Relaxed structures: P-3m1 La2O3(0001) on Pnma SrIn2O4(100)

6 cells of La2O3(0001) on 2 of SrIn2O4(100), with [1-100] along [010]; the film is strained by −2.2% and −3.6% in the plane and +3.8% along its normal. The learned potential PET-MAD placed the film on the substrate, for up to three pairs of terminations. DFT then relaxed up to 6 Å on each side of the interface, with the rest of the substrate held and the rest of the film rigid, and the same atoms of each slab alone.

The interface (32 In, 36 La, 118 O and 16 Sr atoms), relaxed in r2SCAN+rVV10:
202
Lattice="6.5497 0 0 0 11.516 0 0 0 51.2" pbc="T T F"
O 2.456 7.837 6.873
O 5.731 7.837 6.873
Sr 0.819 9.394 7.079
Sr 4.094 9.394 7.079
Sr 2.459 3.89 7.37
Sr 5.734 3.89 7.37
O 0.819 2.052 7.605
O 4.094 2.052 7.605
O 0.818 5.404 8.334
O 4.093 5.404 8.334
In 2.455 6.967 8.733
In 5.73 6.967 8.733
O 2.456 10.637 8.658
O 5.731 10.637 8.658
In 2.456 1.247 8.855
In 5.731 1.247 8.855
O 0.818 8.213 9.462
O 4.092 8.213 9.462
O 2.456 3.24 9.831
O 5.731 3.24 9.831
In 0.819 10.217 10.219
In 4.094 10.217 10.219
O 0.819 0.823 10.341
O 4.094 0.823 10.341
In 0.818 4.53 10.377
In 4.093 4.53 10.377
O 2.456 5.982 10.718
O 5.731 5.982 10.718
O 2.456 9.622 11.589
O 5.731 9.622 11.589
Sr 0.819 7.515 11.95
Sr 4.093 7.515 11.95
Sr 2.456 1.757 12.064
Sr 5.731 1.757 12.064
O 0.819 3.833 12.432
O 4.093 3.833 12.432
O 0.819 0.241 13.271
O 4.093 0.241 13.271
O 2.456 6.619 13.671
O 5.731 6.619 13.671
In 2.456 10.292 13.666
In 5.731 10.292 13.666
In 2.456 4.477 13.777
In 5.731 4.477 13.777
O 0.819 9.013 14.244
O 4.093 9.013 14.244
O 2.456 2.503 14.685
O 5.731 2.503 14.685
In 0.819 7.039 15.152
In 4.093 7.039 15.152
In 0.819 1.224 15.263
In 4.093 1.224 15.263
O 0.819 4.897 15.259
O 4.093 4.897 15.259
O 2.456 11.275 15.658
O 5.731 11.275 15.658
O 2.456 7.683 16.497
O 5.731 7.683 16.497
Sr 0.819 9.759 16.865
Sr 4.093 9.759 16.865
Sr 2.456 4.001 16.979
Sr 5.731 4.001 16.979
O 0.819 1.925 17.346
O 4.093 1.925 17.346
O 0.819 5.517 18.185
O 4.093 5.517 18.185
In 2.456 6.982 18.581
In 5.731 6.982 18.581
O 2.456 10.655 18.585
O 5.731 10.655 18.585
In 2.456 1.281 18.692
In 5.731 1.281 18.692
O 0.819 8.261 19.159
O 4.093 8.261 19.159
O 2.456 3.255 19.599
O 5.731 3.255 19.599
In 0.819 10.235 20.066
In 4.093 10.235 20.066
O 0.819 0.861 20.173
O 4.093 0.861 20.173
In 0.819 4.534 20.177
In 4.093 4.534 20.177
O 2.454 5.997 20.557
O 5.729 6.006 20.552
O 2.444 9.58 21.392
O 5.739 9.558 21.373
Sr 0.813 7.519 21.695
Sr 4.085 7.516 21.703
Sr 2.466 1.734 21.872
Sr 5.737 1.781 21.882
O 0.793 3.844 22.276
O 4.109 3.891 22.3
O 0.841 0.197 23.045
O 4.095 0.161 23.053
In 5.75 10.252 23.448
O 2.447 6.605 23.468
O 5.685 6.564 23.545
In 2.445 4.418 23.627
In 2.435 10.267 23.55
In 5.665 4.392 23.814
O 4.081 8.96 23.852
O 0.813 8.906 23.963
O 2.535 2.426 24.37
O 5.685 2.393 24.44
In 0.808 6.986 24.782
In 4.052 7.135 24.839
In 4.099 1.098 25.006
In 0.848 1.251 24.993
O 0.832 4.832 25.051
O 3.954 5.05 25.26
O 5.841 11.224 25.365
O 2.422 11.311 25.541
O 4.333 8.032 26.742
O 1.067 6.851 26.826
O 1.057 2.309 26.935
La 2.127 4.446 27.136
O 4.363 0.999 27.151
La 5.369 10.265 27.412
La 2.229 0.609 28.055
La 5.562 2.632 28.128
La 5.5 6.365 28.054
La 2.26 8.377 28.086
O 4.186 4.483 28.197
O 0.911 10.213 28.194
O 0.461 4.602 29.01
O 3.647 10.214 29.193
O 3.343 6.832 29.475
O 6.54 7.923 29.484
O 0.03 0.987 29.554
O 3.273 2.218 29.618
La 4.34 4.471 30.922
La 1.107 10.25 30.946
La 4.469 0.662 31.025
La 1.218 2.534 31.037
La 1.178 6.406 31.003
La 4.471 8.313 31.036
O 2.221 0.558 31.726
O 5.503 2.66 31.674
O 2.261 4.493 31.733
O 5.497 6.31 31.681
O 2.21 8.383 31.68
O 5.559 10.239 31.733
O 4.439 0.641 33.513
O 1.164 2.56 33.513
O 4.439 4.48 33.513
O 1.164 6.399 33.513
O 4.439 8.318 33.513
O 1.164 10.238 33.513
La 2.24 0.64 34.219
La 5.515 2.56 34.219
La 2.24 4.479 34.219
La 5.515 6.399 34.219
La 2.24 8.318 34.219
La 5.515 10.237 34.219
O 0.067 0.641 35.775
O 3.342 2.56 35.775
O 0.067 4.479 35.775
O 3.342 6.399 35.775
O 0.067 8.318 35.775
O 3.342 10.238 35.775
La 4.443 0.641 37.331
La 1.168 2.56 37.331
La 4.443 4.479 37.331
La 1.168 6.399 37.331
La 4.443 8.318 37.331
La 1.168 10.237 37.331
O 2.244 0.641 38.038
O 5.518 2.56 38.038
O 2.244 4.479 38.038
O 5.518 6.399 38.038
O 2.244 8.318 38.038
O 5.518 10.237 38.038
O 4.447 0.642 39.805
O 1.173 2.562 39.805
O 4.447 4.481 39.805
O 1.173 6.4 39.805
O 4.447 8.32 39.805
O 1.173 10.239 39.805
La 2.245 0.64 40.525
La 5.52 2.559 40.525
La 2.245 4.479 40.525
La 5.52 6.398 40.525
La 2.245 8.317 40.525
La 5.52 10.236 40.525
O 0.085 0.648 42.076
O 3.36 2.568 42.076
O 0.085 4.487 42.076
O 3.36 6.407 42.076
O 0.085 8.326 42.076
O 3.36 10.245 42.076
La 4.473 0.641 43.653
La 1.198 2.56 43.653
La 4.473 4.48 43.653
La 1.198 6.399 43.653
La 4.473 8.318 43.653
La 1.198 10.238 43.653
O 2.277 0.641 44.357
O 5.551 2.561 44.357
O 2.277 4.48 44.357
O 5.551 6.399 44.357
O 2.277 8.319 44.357
O 5.551 10.238 44.357

The strained slab of P-3m1 La2O3(0001) alone (36 La and 54 O atoms), relaxed in r2SCAN+rVV10:
90
Lattice="6.5497 0 0 0 11.516 0 0 0 30.24" pbc="T T F"
O 4.404 0.643 6.558
O 1.129 2.563 6.558
O 4.403 4.482 6.554
O 1.129 6.402 6.556
O 4.404 8.321 6.559
O 1.129 10.24 6.556
La 2.204 0.644 7.243
La 5.478 2.563 7.243
La 2.204 4.483 7.243
La 5.479 6.4 7.244
La 2.203 8.321 7.243
La 5.479 10.24 7.244
O 0.051 0.642 8.808
O 3.326 2.564 8.807
O 0.048 4.483 8.806
O 3.325 6.399 8.806
O 0.052 8.321 8.808
O 3.325 10.24 8.808
La 4.434 0.643 10.357
La 1.159 2.562 10.357
La 4.433 4.482 10.357
La 1.158 6.402 10.357
La 4.434 8.321 10.357
La 1.159 10.24 10.357
O 2.234 0.644 11.068
O 5.509 2.563 11.068
O 2.233 4.482 11.068
O 5.509 6.402 11.068
O 2.235 8.32 11.068
O 5.509 10.24 11.068
O 4.439 0.644 12.858
O 1.164 2.563 12.858
O 4.439 4.482 12.858
O 1.164 6.402 12.858
O 4.439 8.321 12.858
O 1.164 10.24 12.858
La 2.241 0.643 13.564
La 5.516 2.562 13.564
La 2.241 4.482 13.564
La 5.516 6.401 13.564
La 2.241 8.32 13.564
La 5.516 10.24 13.564
O 0.068 0.643 15.12
O 3.342 2.563 15.12
O 0.068 4.482 15.12
O 3.342 6.401 15.12
O 0.068 8.321 15.12
O 3.342 10.24 15.12
La 4.443 0.643 16.676
La 1.169 2.563 16.676
La 4.443 4.482 16.676
La 1.169 6.401 16.676
La 4.443 8.321 16.676
La 1.169 10.24 16.676
O 2.244 0.643 17.383
O 5.519 2.563 17.383
O 2.244 4.482 17.383
O 5.519 6.401 17.383
O 2.244 8.32 17.383
O 5.519 10.24 17.383
O 4.448 0.645 19.15
O 1.173 2.564 19.15
O 4.448 4.484 19.15
O 1.173 6.403 19.15
O 4.448 8.322 19.15
O 1.173 10.242 19.15
La 2.246 0.642 19.87
La 5.521 2.562 19.87
La 2.246 4.481 19.87
La 5.521 6.4 19.87
La 2.246 8.32 19.87
La 5.521 10.239 19.87
O 0.086 0.651 21.421
O 3.361 2.57 21.421
O 0.086 4.49 21.421
O 3.361 6.409 21.421
O 0.086 8.328 21.421
O 3.361 10.248 21.421
La 4.474 0.643 22.998
La 1.199 2.563 22.998
La 4.474 4.482 22.998
La 1.199 6.402 22.998
La 4.474 8.321 22.998
La 1.199 10.24 22.998
O 2.277 0.644 23.702
O 5.552 2.563 23.702
O 2.277 4.482 23.702
O 5.552 6.402 23.702
O 2.277 8.321 23.702
O 5.552 10.241 23.702

The interface (32 In, 36 La, 118 O and 16 Sr atoms), relaxed in r2SCAN+rVV10:
202
Lattice="6.5497 0 0 0 11.516 0 0 0 51.2" pbc="T T F"
Sr 2.46 1.847 6.594
Sr 5.735 1.847 6.594
O 0.821 3.568 6.849
O 4.095 3.568 6.849
O 0.82 0.067 7.314
O 4.095 0.067 7.314
In 2.456 4.506 8.026
In 5.731 4.506 8.026
O 2.457 6.579 8.005
O 5.732 6.579 8.005
In 2.457 10.255 8.07
In 5.731 10.255 8.07
O 0.819 9.106 8.641
O 4.094 9.106 8.641
O 2.457 2.383 8.985
O 5.732 2.383 8.985
In 0.82 7.008 9.273
In 4.095 7.008 9.273
O 0.82 4.81 9.543
O 4.095 4.81 9.543
In 0.819 1.22 9.662
In 4.094 1.22 9.662
O 2.456 11.284 9.962
O 5.731 11.284 9.962
O 2.457 7.667 10.783
O 5.732 7.667 10.783
Sr 0.819 9.642 11.2
Sr 4.093 9.642 11.2
Sr 2.457 4.055 11.252
Sr 5.732 4.055 11.252
O 0.819 1.923 11.672
O 4.094 1.923 11.672
O 0.819 5.517 12.485
O 4.093 5.517 12.485
In 2.456 6.982 12.88
In 5.731 6.982 12.88
O 2.456 10.655 12.885
O 5.731 10.655 12.885
In 2.456 1.281 12.991
In 5.731 1.281 12.991
O 0.819 8.261 13.458
O 4.093 8.261 13.458
O 2.456 3.255 13.899
O 5.731 3.255 13.899
In 0.819 10.235 14.366
In 4.093 10.235 14.366
O 0.819 0.861 14.473
O 4.093 0.861 14.473
In 0.819 4.534 14.477
In 4.093 4.534 14.477
O 2.456 5.999 14.872
O 5.731 5.999 14.872
O 2.456 9.591 15.711
O 5.731 9.591 15.711
Sr 0.819 7.515 16.079
Sr 4.093 7.515 16.079
Sr 2.456 1.757 16.193
Sr 5.731 1.757 16.193
O 0.819 3.833 16.56
O 4.093 3.833 16.56
O 0.819 0.241 17.399
O 4.093 0.241 17.399
O 2.456 6.619 17.799
O 5.731 6.619 17.799
In 2.456 10.292 17.795
In 5.731 10.292 17.795
In 2.456 4.477 17.906
In 5.731 4.477 17.906
O 0.819 9.013 18.373
O 4.093 9.013 18.373
O 2.456 2.503 18.813
O 5.731 2.503 18.813
In 0.819 7.039 19.28
In 4.093 7.039 19.28
In 0.819 1.224 19.391
In 4.093 1.224 19.391
O 0.819 4.897 19.387
O 4.093 4.897 19.387
O 2.456 11.275 19.787
O 5.731 11.275 19.787
O 2.456 7.671 20.597
O 5.733 7.678 20.599
Sr 0.823 9.778 20.985
Sr 4.078 9.784 20.987
Sr 2.474 3.918 21.103
Sr 5.721 3.968 21.08
O 0.82 1.94 21.514
O 4.093 1.936 21.509
O 0.798 5.504 22.254
O 4.129 5.465 22.375
In 2.476 6.928 22.614
In 5.723 6.97 22.639
O 5.721 10.621 22.674
O 2.443 10.725 22.714
In 5.725 1.259 22.8
In 2.411 1.321 23.085
O 4.085 8.266 23.13
O 0.839 8.206 23.221
O 2.444 3.334 23.724
O 5.778 3.238 23.884
In 0.818 4.581 24.179
In 0.82 10.21 24.163
In 4.11 10.287 24.173
O 4.164 0.886 24.321
O 0.669 0.811 24.353
In 4.104 4.442 24.474
O 2.435 5.956 24.66
O 5.743 5.966 24.771
O 2.502 9.66 25.441
Sr 4.01 7.597 25.505
O 5.728 9.476 25.459
Sr 0.809 7.562 25.756
La 5.617 1.624 26.168
O 4.379 3.765 26.588
O 1.155 1.595 27.242
O 1.287 5.661 27.423
O 4.492 11.499 27.364
O 4.548 7.379 27.753
O 1.211 8.939 27.764
La 2.285 11.131 27.821
La 2.323 3.432 28.092
La 5.649 5.328 28.217
La 5.545 9.563 28.174
La 2.36 7.275 28.837
O 3.531 5.149 29.602
O 3.496 9.482 29.645
O 3.108 1.817 29.663
O 0.249 3.76 29.671
O 0.212 10.945 29.815
O 0.111 7.077 29.889
La 1.222 1.548 31.162
La 4.471 3.437 31.247
La 4.526 11.185 31.233
La 4.68 7.312 31.335
La 1.258 9.339 31.3
La 1.205 5.305 31.362
O 2.403 7.308 31.715
O 5.587 1.565 31.951
O 5.605 9.268 32.029
O 2.347 11.201 32.011
O 2.321 3.426 32.052
O 5.566 5.353 32.072
O 1.261 1.556 33.796
O 4.535 3.475 33.796
O 1.261 5.394 33.796
O 4.535 7.314 33.796
O 1.261 9.233 33.796
O 4.535 11.152 33.796
La 5.612 1.555 34.502
La 2.337 3.475 34.502
La 5.612 5.394 34.502
La 2.337 7.313 34.502
La 5.612 9.233 34.502
La 2.337 11.152 34.502
O 3.439 1.556 36.057
O 0.164 3.475 36.057
O 3.439 5.394 36.057
O 0.164 7.314 36.057
O 3.439 9.233 36.057
O 0.164 11.152 36.057
La 1.265 1.556 37.613
La 4.54 3.475 37.613
La 1.265 5.394 37.613
La 4.54 7.314 37.613
La 1.265 9.233 37.613
La 4.54 11.152 37.613
O 5.615 1.555 38.32
O 2.341 3.475 38.32
O 5.615 5.394 38.32
O 2.341 7.313 38.32
O 5.615 9.233 38.32
O 2.341 11.152 38.32
O 1.27 1.557 40.087
O 4.544 3.476 40.087
O 1.27 5.396 40.087
O 4.544 7.315 40.087
O 1.27 9.234 40.087
O 4.544 11.154 40.087
La 5.617 1.555 40.807
La 2.342 3.474 40.807
La 5.617 5.393 40.807
La 2.342 7.313 40.807
La 5.617 9.232 40.807
La 2.342 11.151 40.807
O 3.457 1.563 42.358
O 0.182 3.483 42.358
O 3.457 5.402 42.358
O 0.182 7.321 42.358
O 3.457 9.241 42.358
O 0.182 11.16 42.358
La 1.295 1.556 43.935
La 4.57 3.475 43.935
La 1.295 5.394 43.935
La 4.57 7.314 43.935
La 1.295 9.233 43.935
La 4.57 11.152 43.935
O 5.648 1.556 44.639
O 2.373 3.475 44.639
O 5.648 5.395 44.639
O 2.373 7.314 44.639
O 5.648 9.233 44.639
O 2.373 11.153 44.639

The interface (32 In, 36 La, 118 O and 16 Sr atoms), relaxed in r2SCAN+rVV10:
202
Lattice="6.5497 0 0 0 11.516 0 0 0 51.2" pbc="T T F"
O 0.819 0.139 6.57
O 4.093 0.139 6.57
O 2.46 6.462 6.909
O 5.735 6.462 6.909
In 2.456 10.403 7.026
In 5.73 10.403 7.026
In 2.457 4.5 7.333
In 5.732 4.5 7.333
O 0.818 9.115 7.589
O 4.093 9.115 7.589
O 2.458 2.586 7.966
O 5.732 2.586 7.966
In 0.822 7.116 8.237
In 4.097 7.116 8.237
In 0.819 1.242 8.448
In 4.093 1.242 8.448
O 0.82 4.905 8.647
O 4.095 4.905 8.647
O 2.456 11.381 8.996
O 5.731 11.381 8.996
O 2.458 7.653 9.715
O 5.733 7.653 9.715
Sr 0.818 9.754 10.129
Sr 4.093 9.754 10.129
Sr 2.456 3.985 10.373
Sr 5.731 3.985 10.373
O 0.819 1.95 10.6
O 4.094 1.95 10.6
O 0.818 5.511 11.484
O 4.093 5.511 11.484
In 2.456 6.982 11.832
In 5.731 6.982 11.832
O 2.456 10.655 11.836
O 5.731 10.655 11.836
In 2.456 1.281 11.943
In 5.731 1.281 11.943
O 0.819 8.261 12.41
O 4.093 8.261 12.41
O 2.456 3.255 12.85
O 5.731 3.255 12.85
In 0.819 10.235 13.317
In 4.093 10.235 13.317
O 0.819 0.861 13.424
O 4.093 0.861 13.424
In 0.819 4.534 13.428
In 4.093 4.534 13.428
O 2.456 5.999 13.824
O 5.731 5.999 13.824
O 2.456 9.591 14.663
O 5.731 9.591 14.663
Sr 0.819 7.515 15.03
Sr 4.093 7.515 15.03
Sr 2.456 1.757 15.144
Sr 5.731 1.757 15.144
O 0.819 3.833 15.512
O 4.093 3.833 15.512
O 0.819 0.241 16.351
O 4.093 0.241 16.351
In 2.456 10.292 16.746
In 5.731 10.292 16.746
O 2.456 6.619 16.751
O 5.731 6.619 16.751
In 2.456 4.477 16.857
In 5.731 4.477 16.857
O 0.819 9.013 17.324
O 4.093 9.013 17.324
O 2.456 2.503 17.765
O 5.731 2.503 17.765
In 0.819 7.039 18.232
In 4.093 7.039 18.232
In 0.819 1.224 18.343
In 4.093 1.224 18.343
O 0.819 4.897 18.338
O 4.093 4.897 18.338
O 2.456 11.275 18.738
O 5.731 11.275 18.738
O 2.456 7.683 19.577
O 5.731 7.683 19.577
Sr 0.823 9.767 19.944
Sr 4.091 9.768 19.943
Sr 5.726 4.01 20.05
Sr 2.456 3.993 20.059
O 0.832 1.905 20.418
O 4.078 1.899 20.421
O 0.811 5.543 21.269
O 4.098 5.54 21.292
In 2.461 6.981 21.649
O 5.734 10.698 21.648
In 5.733 1.293 21.736
In 5.736 7.011 21.657
O 2.463 10.664 21.688
In 2.457 1.281 21.79
O 0.85 8.284 22.203
O 4.083 8.271 22.208
O 5.711 3.277 22.519
O 2.447 3.295 22.588
In 4.128 10.231 23.15
In 0.832 10.258 23.148
In 0.788 4.538 23.218
O 0.834 0.872 23.304
O 4.058 0.857 23.322
In 4.102 4.545 23.26
O 2.434 6.058 23.695
O 5.746 6.062 23.691
O 5.769 9.509 24.381
O 2.519 9.667 24.594
Sr 0.811 7.616 24.745
Sr 4.105 7.536 24.786
Sr 5.683 1.735 24.872
Sr 2.428 2.137 24.919
O 0.609 3.635 25.104
O 4.209 3.756 25.18
La 5.891 4.409 26.84
O 4.927 6.655 26.933
O 1.65 0.785 26.983
O 1.654 8.042 27.023
La 2.67 10.192 27.019
O 4.968 2.201 27.268
O 4.863 10.192 27.43
O 1.597 4.421 27.7
La 2.757 6.29 28.276
La 6.034 8.273 28.288
La 6.087 0.534 28.366
La 2.799 2.548 28.357
O 0.567 10.127 29.611
O 3.829 4.423 29.676
O 0.761 6.688 29.722
O 4.056 7.952 29.719
O 4.039 0.806 29.81
O 0.821 2.138 29.789
La 1.866 0.557 31.315
La 5.125 2.483 31.301
La 1.833 4.404 31.304
La 5.107 6.316 31.279
La 1.829 8.248 31.282
La 5.099 10.159 31.324
O 6.18 0.538 32.025
O 2.912 2.513 32.028
O 6.202 4.406 31.987
O 2.896 6.307 32.012
O 6.17 8.256 32.026
O 2.932 10.144 32.008
O 1.841 0.564 33.805
O 5.116 2.483 33.805
O 1.841 4.402 33.805
O 5.116 6.322 33.805
O 1.841 8.241 33.805
O 5.116 10.16 33.805
La 6.193 0.563 34.511
La 2.918 2.482 34.511
La 6.193 4.402 34.511
La 2.918 6.321 34.511
La 6.193 8.241 34.511
La 2.918 10.16 34.511
O 4.02 0.564 36.067
O 0.745 2.483 36.067
O 4.02 4.402 36.067
O 0.745 6.322 36.067
O 4.02 8.241 36.067
O 0.745 10.16 36.067
La 1.846 0.564 37.623
La 5.12 2.483 37.623
La 1.846 4.402 37.623
La 5.12 6.321 37.623
La 1.846 8.241 37.623
La 5.12 10.16 37.623
O 6.196 0.563 38.33
O 2.921 2.483 38.33
O 6.196 4.402 38.33
O 2.921 6.321 38.33
O 6.196 8.241 38.33
O 2.921 10.16 38.33
O 1.85 0.565 40.097
O 5.125 2.484 40.097
O 1.85 4.404 40.097
O 5.125 6.323 40.097
O 1.85 8.242 40.097
O 5.125 10.162 40.097
La 6.198 0.563 40.817
La 2.923 2.482 40.817
La 6.198 4.401 40.817
La 2.923 6.321 40.817
La 6.198 8.24 40.817
La 2.923 10.159 40.817
O 4.038 0.571 42.368
O 0.763 2.49 42.368
O 4.038 4.41 42.368
O 0.763 6.329 42.368
O 4.038 8.248 42.368
O 0.763 10.168 42.368
La 1.876 0.564 43.945
La 5.151 2.483 43.945
La 1.876 4.402 43.945
La 5.151 6.322 43.945
La 1.876 8.241 43.945
La 5.151 10.16 43.945
O 6.229 0.564 44.649
O 2.954 2.483 44.649
O 6.229 4.403 44.649
O 2.954 6.322 44.649
O 6.229 8.241 44.649
O 2.954 10.161 44.649
